Relaxed structures from a DFT study of interstitial H near the interface of amorphous Al2O3 on amorphous In3GaZn2O8

They can include metastable forms and reference structures, such as a clean host or a free molecule. Learned potentials proposed many of the starting structures, and made any amorphous part.

A periodic cell (Al52Ga10HIn30O158Zn20, charge -1), relaxed in r2SCAN:
271
Lattice="11 0 0 0 11 0 0 0 26.1985" pbc="T T T"
O 7.553 9.487 0.224
O 0.351 10.077 0.182
In 8.227 3.535 0.419
In 2.561 3.75 0.643
O 5.539 7.168 0.599
Zn 6.987 0.261 0.824
Zn 3.615 0.35 0.773
O 9.23 5.201 0.982
Ga 5.731 5.279 1.043
O 5.979 3.19 1.143
In 3.461 7.46 1.094
O 1.31 7.736 1.139
In 9.403 9.11 1.086
O 3.856 5.224 1.406
In 0.105 6.016 1.427
Zn 0.049 2.415 1.626
O 9.178 2.249 1.708
O 3.276 9.679 1.716
O 3.294 2.045 1.898
Zn 1.34 9.728 1.952
O 1.033 3.986 2.253
O 5.868 0.126 2.406
O 9.447 7.492 2.402
O 0.863 0.79 2.564
O 8.859 10.541 2.553
O 6.535 5.633 2.735
Zn 8.469 5.731 2.71
In 5.332 2.126 2.804
O 3.939 7.266 3.147
Zn 4.141 5.205 3.422
Ga 10.32 0.092 3.534
Ga 2.35 1.536 3.463
Zn 8.878 2.732 3.544
O 0.575 6.506 3.601
O 0.238 9.435 3.611
In 4.296 9.461 3.553
O 7.164 1.978 3.942
O 9.449 4.515 4.006
Ga 10.199 7.728 4.119
O 3.607 0.402 4.248
O 4.717 3.539 4.212
O 6.17 8.931 4.186
In 7.274 10.71 4.151
In 0.654 4.432 4.322
Zn 2.319 7.125 4.289
O 10.043 1.514 4.62
In 6.433 6.893 4.571
O 2.654 5.292 4.813
O 1.785 2.579 4.872
O 8.553 7.13 5.012
O 2.966 8.731 5.189
Zn 1.188 9.482 5.348
In 6.34 2.886 5.646
O 8.875 10.166 5.555
O 6.86 4.996 5.688
O 10.87 8.086 5.889
Zn 4.343 0.51 6.038
O 6.394 0.512 6.014
In 8.965 5.005 6.065
In 3.175 3.892 6.175
O 0.11 4.82 6.325
O 5.163 6.932 6.257
In 9.131 1.04 6.494
Zn 1.212 1.563 6.493
O 4.541 2.374 6.63
O 8.164 2.973 6.789
O 1.274 10.637 6.835
In 8.895 8.423 6.854
Zn 0.399 6.558 7.076
In 3.883 8.261 7.101
Zn 5.876 5.497 7.324
O 10.661 1.836 7.546
O 4.32 10.32 7.615
O 2.127 2.852 7.711
O 9.369 6.438 7.658
O 1.796 7.758 7.861
O 7.164 8.782 7.983
O 4.188 4.715 8.085
In 6.441 10.803 8.05
Ga 0.911 9.462 8.177
O 8.355 0.605 8.459
In 3.996 2.567 8.711
O 10.168 9.129 8.761
In 7.791 2.804 8.898
O 5.936 1.733 9.001
In 0.358 3.029 9.02
O 6.844 4.859 8.95
O 4.35 8.014 9.219
Zn 8.664 5.636 9.268
O 9.499 3.91 9.758
Zn 2.334 7.516 9.797
O 1.766 9.707 9.809
In 3.889 10.145 9.786
In 6.559 8.129 9.872
O 3.194 1.14 10.043
In 4.859 5.243 10.045
In 9.203 0.13 10.301
Ga 10.178 8.068 10.328
O 6.015 10.156 10.274
O 1.772 3.653 10.398
O 10.779 1.462 10.492
O 8.529 7.199 10.475
Zn 1.393 0.46 10.634
O 0.58 6.928 10.601
O 4.596 3.308 10.77
O 7.964 1.81 10.972
Zn 5.997 1.902 11.036
O 3.226 6.294 11.087
O 6.032 6.512 11.235
Ga 2.97 2.659 11.554
O 9.931 9.5 11.579
In 1.444 5.264 11.698
In 9.383 3.065 11.886
O 3.66 9.451 11.885
Zn 7.865 6.355 12.196
In 4.492 7.466 12.348
Zn 5.529 10.355 12.33
O 2.082 1.174 12.359
O 5.272 1.181 12.678
O 10.805 4.393 12.68
O 7.936 4.491 12.696
O 6.184 8.648 12.779
O 2.744 3.991 12.852
O 10.041 1.486 13.35
Ga 9.881 8.852 13.32
In 2.298 9.413 13.414
O 8.608 7.532 13.599
Ga 0.852 1.361 13.662
O 0.576 8.172 13.735
O 3.351 7.663 14.038
Ga 5.886 1.736 14.31
O 5.528 3.649 14.255
Al 7.267 4.078 14.261
Al 0.099 4.205 14.392
Zn 3.718 4.256 14.401
O 7.65 2.346 14.558
In 7.108 8.711 14.607
O 1.303 10.801 14.589
O 0.965 2.749 14.835
O 1.254 5.45 14.821
O 9.398 9.905 14.82
O 6.285 10.649 14.825
Al 0.77 7.098 15.133
In 9.178 1.107 15.265
O 9.606 4.393 15.34
O 7.236 5.527 15.389
H 4.09 10.067 15.565
O 3.288 9.546 15.731
O 3.998 5.782 15.827
O 10.168 7.239 15.927
Al 3.698 7.625 15.851
O 5.618 7.679 15.91
Al 8.922 5.925 15.98
O 5.233 1.564 16.111
O 2.978 3.538 16.302
Al 9.722 8.963 16.339
Al 1.803 10.519 16.3
Al 5.711 5.833 16.391
O 1.979 7.223 16.378
Al 6.228 0.141 16.517
Al 2.242 5.264 16.52
Al 1.245 2.619 16.631
O 8.027 8.504 16.633
O 10.407 2.015 16.796
O 7.942 0.372 16.891
O 2.109 1.113 16.883
O 0.288 9.703 16.936
Al 4.486 2.904 17.023
O 0.61 4.301 17.109
Al 9.776 3.649 17.283
O 5.666 4.213 17.279
O 5.478 9.841 17.425
Al 6.491 8.253 17.502
O 8.855 5.227 17.622
O 8.014 2.921 17.777
O 3.947 7.758 17.889
O 6.582 6.428 17.955
Al 7.233 4.477 18.114
O 2.583 10.217 18.203
O 2.506 5.346 18.321
Al 7.951 1.299 18.392
Al 4.091 9.399 18.408
O 4.15 2.077 18.525
Al 2.524 1.121 18.75
O 1.425 2.582 18.747
Al 0.824 9.625 18.69
Al 2.696 6.974 18.877
Al 1.089 4.412 19.009
O 6.448 0.654 19.119
O 10.171 3.519 19.147
O 1.322 8.02 19.184
O 6.795 8.563 19.255
O 10.134 9.128 19.272
O 9.318 0.931 19.434
O 0.032 5.79 19.439
O 0.797 0.24 19.527
Al 10.867 1.897 19.5
Al 7.188 6.828 19.693
O 7.454 4.769 19.87
Al 9.414 5.061 19.891
Al 10.639 7.462 19.908
Al 5.054 1.58 19.992
O 8.899 6.84 20.022
O 4.508 9.389 20.166
Al 6.358 10.013 20.301
Al 9.457 10.38 20.279
O 3.315 0.883 20.432
O 3.414 6.801 20.498
O 1.835 4.325 20.841
O 5.909 6.424 20.875
O 5.903 2.857 20.978
O 7.946 10.238 21.073
O 0.439 1.939 21.238
Al 6.114 4.665 21.312
Al 4.797 7.783 21.292
O 5.556 0.394 21.367
Al 0.946 0.23 21.46
O 2.042 9.836 21.531
Al 3.763 10.486 21.507
O 9.805 4.673 21.594
Al 2.918 5.521 21.589
O 0.094 7.475 21.626
O 10.401 10.441 21.736
O 6.138 8.813 21.965
Al 1.358 3.136 22.057
O 4.336 4.606 22.177
Al 6.497 1.694 22.319
Al 1.66 8.178 22.375
Al 0.065 5.786 22.493
O 3.593 8.295 22.57
O 8.158 2.312 22.683
O 1.851 6.322 22.749
Al 7.518 9.6 22.665
O 7.155 4.877 22.821
O 2.746 2.457 22.986
Al 8.8 4.132 22.954
O 0.604 4.073 23.304
O 3.957 10.939 23.294
O 1.014 0.455 23.413
Al 10.419 10.018 23.43
O 6.976 0.101 23.548
Al 4.125 3.443 23.503
O 8.945 8.923 23.467
O 5.564 2.42 23.678
O 9.772 5.905 23.744
O 0.717 8.829 23.849
Al 2.64 0.91 23.876
O 4.959 6.435 24.053
Al 6.511 5.773 24.229
Al 4.103 7.907 24.203
Al 8.571 1.578 24.269
Al 9.202 7.395 24.412
Al 5.383 10.806 24.358
O 9.823 0.35 24.553
O 9.325 3.38 24.584
O 7.505 7.131 24.828
O 5.343 9.099 24.809
Al 0.057 3.863 24.952
O 3.983 3.406 25.284
O 2.774 8.04 25.328
Al 0.525 0.618 25.357
O 2.341 0.65 25.55
O 7.451 1.801 25.64
Al 5.662 2.595 25.585
O 6.558 4.613 25.564
Al 0.983 8.415 25.616
O 5.168 0.78 25.819
O 0.428 2.341 25.847
O 10.225 7.788 25.781
Al 6.514 8.228 25.829
O 1.007 4.966 25.946

A periodic cell (Al52Ga10HIn30O158Zn20, charge +1), relaxed in r2SCAN:
271
Lattice="11 0 0 0 11 0 0 0 26.1985" pbc="T T T"
O 0.335 10.072 0.208
O 7.534 9.475 0.256
In 8.248 3.514 0.402
In 2.557 3.761 0.643
O 5.55 7.161 0.635
Zn 6.921 0.238 0.812
Zn 3.586 0.352 0.771
O 9.221 5.185 1.019
Ga 5.738 5.272 1.058
In 3.471 7.458 1.101
In 9.391 9.109 1.095
O 5.976 3.193 1.165
O 1.319 7.733 1.162
O 3.86 5.222 1.427
In 0.091 6.028 1.42
Zn 0.058 2.433 1.617
O 9.191 2.242 1.721
O 3.278 9.686 1.738
O 3.305 2.048 1.915
Zn 1.341 9.714 1.954
O 1.039 3.996 2.271
O 9.451 7.493 2.429
O 5.866 0.116 2.45
O 0.875 0.8 2.565
O 8.869 10.52 2.593
Zn 8.463 5.729 2.726
In 5.34 2.128 2.816
O 6.526 5.636 2.779
O 3.955 7.277 3.164
Zn 4.15 5.204 3.423
Ga 10.346 0.106 3.513
Ga 2.357 1.54 3.465
Zn 8.891 2.739 3.542
O 0.587 6.523 3.633
O 0.26 9.448 3.639
In 4.313 9.473 3.555
O 7.177 1.982 3.954
O 9.457 4.517 4.031
Ga 10.21 7.745 4.134
O 4.723 3.539 4.238
O 6.17 8.94 4.24
In 7.292 10.708 4.161
O 3.592 0.398 4.279
In 0.666 4.451 4.327
Zn 2.336 7.136 4.29
O 10.052 1.506 4.625
In 6.438 6.902 4.589
O 2.675 5.305 4.836
O 1.792 2.585 4.875
O 8.561 7.14 5.043
O 2.991 8.729 5.221
Zn 1.216 9.488 5.363
O 8.862 10.162 5.601
In 6.365 2.889 5.652
O 6.875 5.001 5.709
O 10.876 8.111 5.916
Zn 4.36 0.513 6.049
O 6.405 0.514 6.021
In 3.206 3.864 6.142
In 8.984 5.024 6.073
O 0.128 4.836 6.338
O 5.207 6.957 6.308
In 9.158 1.044 6.49
Zn 1.223 1.569 6.488
O 4.572 2.379 6.644
O 8.187 2.974 6.792
O 1.298 10.649 6.849
In 8.902 8.425 6.873
Zn 0.431 6.577 7.062
In 3.922 8.289 7.125
Zn 5.89 5.487 7.34
O 10.678 1.856 7.546
O 4.339 10.334 7.633
O 2.16 2.851 7.7
O 9.402 6.454 7.676
O 1.828 7.777 7.871
In 6.465 10.793 8.043
O 4.218 4.726 8.117
O 7.205 8.773 8.051
Ga 0.965 9.485 8.201
O 8.388 0.583 8.438
In 4.022 2.583 8.717
O 10.216 9.183 8.801
In 7.826 2.797 8.892
O 5.976 1.747 8.962
In 0.411 3.033 9.016
O 6.886 4.842 8.951
Zn 8.686 5.636 9.267
O 4.383 8.07 9.265
O 9.534 3.901 9.728
Zn 2.378 7.53 9.796
O 1.829 9.711 9.832
In 3.963 10.164 9.854
In 6.598 8.209 9.971
O 3.256 1.142 10.051
In 4.92 5.202 10.072
In 9.293 0.124 10.233
O 6.076 10.247 10.244
Ga 10.215 8.074 10.333
O 1.842 3.656 10.378
O 10.851 1.446 10.458
O 8.562 7.221 10.454
Zn 1.47 0.473 10.648
O 0.616 6.943 10.599
O 4.66 3.273 10.77
O 8.018 1.757 10.923
Zn 6.027 1.722 10.972
O 3.266 6.296 11.067
O 6.064 6.521 11.196
Ga 3.035 2.673 11.572
O 9.918 9.526 11.55
In 1.494 5.261 11.683
In 9.399 3.043 11.848
O 3.707 9.516 11.968
Zn 7.92 6.343 12.151
In 4.514 7.487 12.316
O 2.11 1.217 12.365
O 10.855 4.354 12.592
O 7.972 4.489 12.597
O 5.283 1.259 12.697
O 6.242 8.636 12.671
Zn 5.488 10.385 12.737
O 2.811 4.025 12.847
O 10.034 1.464 13.296
Ga 9.88 8.906 13.309
O 8.647 7.545 13.53
In 2.312 9.395 13.464
Ga 0.846 1.374 13.643
O 0.567 8.188 13.703
O 3.375 7.624 14.011
Ga 5.85 2.048 14.239
O 5.641 3.894 14.224
Al 0.042 4.223 14.326
Al 7.506 4.191 14.275
Zn 3.775 4.4 14.377
O 7.66 2.396 14.513
In 7.093 8.553 14.586
O 1.278 10.809 14.566
O 6.154 10.44 14.741
O 0.894 2.769 14.806
O 1.195 5.455 14.791
O 9.385 9.921 14.807
O 9.442 4.485 15.058
Al 0.733 7.106 15.107
In 9.149 1.112 15.22
O 7.243 5.671 15.354
H 4.069 10.028 15.541
O 3.243 9.534 15.677
O 3.975 5.784 15.84
O 10.149 7.26 15.914
Al 3.676 7.617 15.857
O 5.582 7.677 15.91
O 5.201 1.591 15.968
Al 8.924 5.944 15.975
O 2.936 3.547 16.279
O 1.952 7.222 16.338
Al 9.695 8.979 16.335
Al 1.772 10.527 16.293
Al 6.151 0.114 16.359
Al 5.711 5.83 16.37
Al 2.193 5.262 16.503
Al 1.196 2.631 16.597
O 8.004 8.504 16.617
O 7.841 0.391 16.798
O 10.345 2.02 16.753
O 2.065 1.127 16.856
O 0.26 9.713 16.926
Al 4.454 2.898 16.978
O 0.519 4.29 17.084
O 5.669 4.192 17.222
Al 9.729 3.574 17.417
O 5.439 9.868 17.389
Al 6.464 8.268 17.493
O 8.831 5.158 17.555
O 7.98 2.883 17.829
O 6.568 6.418 17.946
O 3.915 7.769 17.874
Al 7.205 4.457 18.118
O 2.559 10.22 18.162
O 2.45 5.348 18.298
Al 7.899 1.232 18.362
Al 4.074 9.412 18.405
O 4.153 2.043 18.469
Al 2.502 1.121 18.726
O 1.385 2.576 18.736
Al 0.801 9.614 18.681
Al 2.681 6.967 18.876
Al 1.067 4.402 19.025
O 6.432 0.614 19.153
O 10.137 3.488 19.21
O 1.302 8.007 19.171
O 6.765 8.565 19.242
O 10.115 9.107 19.262
O 9.302 0.88 19.38
O 10.992 5.764 19.448
O 0.79 0.222 19.533
Al 10.85 1.861 19.53
Al 7.164 6.828 19.685
O 7.442 4.766 19.868
Al 10.623 7.447 19.911
Al 5.04 1.57 19.973
Al 9.384 5.053 19.954
O 8.876 6.832 20.021
O 4.487 9.389 20.164
Al 6.34 10.011 20.311
Al 9.436 10.352 20.277
O 3.312 0.884 20.4
O 3.4 6.785 20.489
O 1.828 4.308 20.837
O 5.894 6.422 20.876
O 5.874 2.858 20.966
O 7.932 10.223 21.084
O 0.428 1.917 21.254
Al 6.09 4.665 21.322
Al 4.776 7.78 21.289
O 5.53 0.395 21.387
Al 0.928 0.206 21.471
O 2.043 9.833 21.547
Al 3.756 10.502 21.504
O 9.78 4.667 21.639
Al 2.902 5.512 21.593
O 0.086 7.46 21.628
O 10.385 10.417 21.736
O 6.115 8.814 21.969
Al 1.354 3.121 22.061
O 4.32 4.604 22.194
Al 6.463 1.704 22.308
Al 1.651 8.163 22.384
Al 0.057 5.776 22.523
O 3.578 8.259 22.579
O 8.131 2.287 22.685
Al 7.507 9.58 22.674
O 7.139 4.86 22.831
O 1.84 6.308 22.757
O 2.739 2.434 22.991
Al 8.766 4.077 22.967
O 0.609 4.058 23.309
O 3.943 10.922 23.306
O 0.989 0.435 23.427
Al 10.408 10 23.435
Al 4.107 3.434 23.514
O 8.935 8.904 23.481
O 6.986 0.09 23.577
O 5.55 2.411 23.69
O 9.804 5.897 23.801
Al 2.619 0.888 23.883
O 0.704 8.81 23.863
O 4.954 6.42 24.106
Al 6.509 5.758 24.245
Al 4.096 7.893 24.211
Al 8.503 1.498 24.262
Al 9.206 7.384 24.436
Al 5.371 10.796 24.364
O 9.799 0.322 24.567
O 9.305 3.359 24.591
O 7.508 7.114 24.849
O 5.34 9.088 24.82
Al 0.037 3.865 24.946
O 3.975 3.4 25.3
O 2.773 8.041 25.348
Al 0.497 0.615 25.362
O 2.317 0.641 25.56
Al 5.655 2.597 25.598
O 6.562 4.597 25.583
Al 0.98 8.411 25.629
O 7.43 1.785 25.661
O 5.157 0.767 25.838
O 10.222 7.777 25.819
Al 6.508 8.212 25.836
O 0.416 2.342 25.852
O 0.992 4.959 25.96

A periodic cell (Al52Ga10HIn30O158Zn20, charge +1), relaxed in HSE06:
271
Lattice="11 0 0 0 11 0 0 0 26.1985" pbc="T T T"
O 0.328 10.059 0.201
O 7.531 9.466 0.252
In 8.252 3.517 0.4
O 5.537 7.18 0.619
In 2.585 3.764 0.655
Zn 6.912 0.227 0.798
Zn 3.589 0.349 0.763
O 9.239 5.17 1.03
Ga 5.747 5.3 1.051
In 3.467 7.467 1.09
O 1.312 7.707 1.135
In 9.375 9.086 1.087
O 5.995 3.195 1.151
O 3.876 5.224 1.423
In 0.103 6.004 1.411
Zn 0.069 2.419 1.602
O 9.198 2.256 1.716
O 3.275 9.681 1.742
O 3.316 2.041 1.92
Zn 1.336 9.702 1.941
O 1.053 3.985 2.268
O 5.874 0.131 2.449
O 9.468 7.487 2.417
O 0.88 0.796 2.569
O 8.875 10.492 2.596
Zn 8.473 5.723 2.73
In 5.368 2.133 2.794
O 6.529 5.668 2.773
O 3.931 7.278 3.143
Zn 4.157 5.188 3.42
Ga 10.351 0.089 3.5
Ga 2.368 1.525 3.467
Zn 8.901 2.708 3.546
O 0.592 6.505 3.618
O 0.27 9.439 3.637
In 4.29 9.451 3.562
O 7.178 1.968 3.963
O 9.459 4.496 4.031
Ga 10.224 7.734 4.118
O 4.742 3.514 4.217
O 6.154 8.94 4.216
In 7.286 10.699 4.162
O 3.563 0.357 4.295
In 0.67 4.444 4.314
Zn 2.342 7.106 4.291
O 10.044 1.465 4.629
In 6.456 6.914 4.598
O 2.691 5.274 4.84
O 1.794 2.575 4.869
O 8.564 7.138 5.022
O 2.984 8.701 5.231
Zn 1.218 9.478 5.374
In 6.363 2.889 5.638
O 8.833 10.16 5.623
O 6.883 4.996 5.705
O 10.865 8.101 5.9
Zn 4.381 0.509 6.045
O 6.409 0.506 6.027
In 8.988 5.002 6.059
In 3.182 3.835 6.152
O 0.127 4.848 6.3
O 5.224 6.963 6.305
In 9.149 1.035 6.498
Zn 1.202 1.569 6.492
O 4.579 2.385 6.638
O 8.159 2.957 6.794
In 8.906 8.409 6.856
O 1.241 10.645 6.859
Zn 0.415 6.575 7.054
In 3.925 8.278 7.119
Zn 5.886 5.47 7.33
O 10.644 1.945 7.498
O 4.357 10.314 7.626
O 2.168 2.824 7.717
O 9.382 6.429 7.653
O 1.826 7.767 7.862
O 7.218 8.771 8.024
In 6.481 10.786 8.041
O 4.221 4.708 8.122
Ga 0.96 9.466 8.206
O 8.398 0.579 8.461
In 4.038 2.564 8.711
O 10.222 9.144 8.796
In 7.826 2.791 8.891
O 5.987 1.736 8.978
In 0.4 2.989 9.037
O 6.878 4.83 8.956
O 4.383 8.056 9.24
Zn 8.682 5.62 9.26
O 9.525 3.878 9.748
Zn 2.356 7.535 9.795
O 1.852 9.69 9.818
In 3.979 10.146 9.838
In 6.582 8.176 9.905
O 3.286 1.12 10.039
In 4.901 5.203 10.066
O 6.079 10.194 10.226
In 9.278 0.14 10.268
Ga 10.191 8.072 10.339
O 10.883 1.38 10.409
O 1.805 3.666 10.384
O 8.544 7.21 10.445
O 0.596 6.949 10.622
Zn 1.515 0.452 10.654
O 4.636 3.281 10.761
O 8.027 1.774 10.941
Zn 6.021 1.744 10.986
O 3.251 6.301 11.059
O 6.033 6.542 11.169
Ga 3.01 2.714 11.566
O 9.887 9.523 11.555
In 1.47 5.272 11.68
In 9.36 3.085 11.884
O 3.681 9.514 11.975
Zn 7.88 6.385 12.164
In 4.487 7.491 12.307
O 2.109 1.261 12.356
O 10.849 4.357 12.612
O 7.955 4.525 12.629
O 5.323 1.246 12.711
O 6.19 8.607 12.737
O 2.809 4.069 12.836
Zn 5.47 10.369 12.757
O 10.046 1.497 13.307
Ga 9.872 8.917 13.324
O 8.622 7.581 13.544
In 2.317 9.372 13.494
Ga 0.858 1.389 13.647
O 0.558 8.198 13.727
O 3.375 7.619 14.022
O 5.633 3.876 14.244
Ga 5.863 2.033 14.259
Al 0.044 4.225 14.346
Al 7.483 4.195 14.296
Zn 3.763 4.386 14.392
O 7.668 2.405 14.516
In 7.074 8.562 14.613
O 1.314 10.822 14.56
O 0.911 2.778 14.816
O 1.19 5.461 14.807
O 9.405 9.947 14.817
O 6.168 10.456 14.765
O 9.45 4.485 15.088
Al 0.726 7.109 15.126
In 9.154 1.129 15.225
O 7.243 5.663 15.38
H 4.074 10.014 15.588
O 3.244 9.527 15.693
O 3.977 5.784 15.855
O 10.137 7.267 15.921
Al 3.673 7.608 15.869
O 5.582 7.672 15.929
O 5.213 1.595 15.987
Al 8.924 5.942 15.99
O 2.945 3.55 16.285
Al 9.694 8.99 16.333
Al 1.776 10.534 16.297
Al 6.162 0.12 16.383
Al 5.708 5.831 16.391
O 1.949 7.215 16.35
Al 2.192 5.264 16.515
Al 1.2 2.636 16.609
O 8 8.526 16.621
O 10.347 2.033 16.747
O 7.851 0.411 16.804
O 2.065 1.131 16.864
O 0.266 9.714 16.924
Al 4.46 2.903 16.991
O 0.527 4.293 17.09
O 5.672 4.197 17.242
Al 9.737 3.583 17.418
O 5.44 9.867 17.397
Al 6.466 8.267 17.503
O 8.843 5.167 17.574
O 7.992 2.898 17.837
O 3.91 7.77 17.88
O 6.576 6.42 17.954
Al 7.213 4.467 18.126
O 2.561 10.226 18.163
O 2.447 5.35 18.307
Al 7.908 1.247 18.366
Al 4.071 9.412 18.405
O 4.153 2.048 18.477
Al 2.506 1.126 18.73
O 1.388 2.579 18.735
Al 0.805 9.618 18.68
Al 2.676 6.97 18.879
Al 1.063 4.405 19.029
O 6.437 0.626 19.145
O 10.153 3.497 19.209
O 1.304 8.014 19.175
O 6.757 8.56 19.248
O 10.122 9.114 19.259
O 9.312 0.891 19.378
O 10.996 5.773 19.449
O 0.793 0.226 19.532
Al 10.859 1.867 19.531
Al 7.166 6.826 19.693
O 7.445 4.777 19.873
Al 9.388 5.064 19.945
Al 10.625 7.455 19.91
Al 5.046 1.574 19.976
O 8.879 6.839 20.015
O 4.485 9.395 20.16
Al 6.339 10.015 20.307
Al 9.444 10.362 20.269
O 3.316 0.888 20.399
O 3.405 6.786 20.489
O 1.829 4.315 20.841
O 5.896 6.424 20.885
O 5.877 2.865 20.973
O 7.936 10.227 21.066
O 0.442 1.919 21.25
Al 6.093 4.669 21.332
Al 4.779 7.786 21.283
O 5.537 0.404 21.377
Al 0.933 0.209 21.468
O 2.047 9.838 21.547
Al 3.759 10.507 21.496
O 9.785 4.673 21.627
Al 2.904 5.518 21.596
O 0.086 7.466 21.625
O 10.387 10.426 21.728
O 6.114 8.83 21.954
Al 1.354 3.129 22.061
O 4.318 4.608 22.204
Al 6.475 1.711 22.311
Al 1.65 8.168 22.378
Al 0.053 5.782 22.508
O 3.577 8.26 22.572
O 8.135 2.314 22.693
O 1.833 6.313 22.75
Al 7.505 9.598 22.657
O 7.138 4.871 22.84
O 2.732 2.445 23.004
Al 8.783 4.125 22.98
O 0.599 4.065 23.305
O 3.944 10.936 23.291
O 0.992 0.436 23.419
Al 10.402 10.002 23.422
Al 4.11 3.432 23.518
O 8.927 8.915 23.462
O 6.98 0.102 23.554
O 5.549 2.409 23.691
O 9.769 5.902 23.763
Al 2.618 0.889 23.874
O 0.697 8.814 23.854
O 4.955 6.439 24.107
Al 6.505 5.771 24.246
Al 4.092 7.908 24.205
Al 8.53 1.535 24.258
Al 5.374 10.812 24.342
Al 9.196 7.395 24.411
O 9.802 0.328 24.549
O 9.32 3.368 24.596
O 7.503 7.131 24.834
O 5.336 9.106 24.804
Al 0.06 3.829 24.946
Al 0.503 0.592 25.345
O 3.985 3.396 25.303
O 2.77 8.049 25.342
O 2.32 0.617 25.545
O 7.439 1.798 25.646
Al 5.665 2.591 25.593
O 6.575 4.628 25.596
Al 0.97 8.409 25.617
O 5.167 0.766 25.829
O 0.419 2.31 25.84
O 10.21 7.783 25.793
Al 6.497 8.221 25.815
O 1.005 4.918 25.965
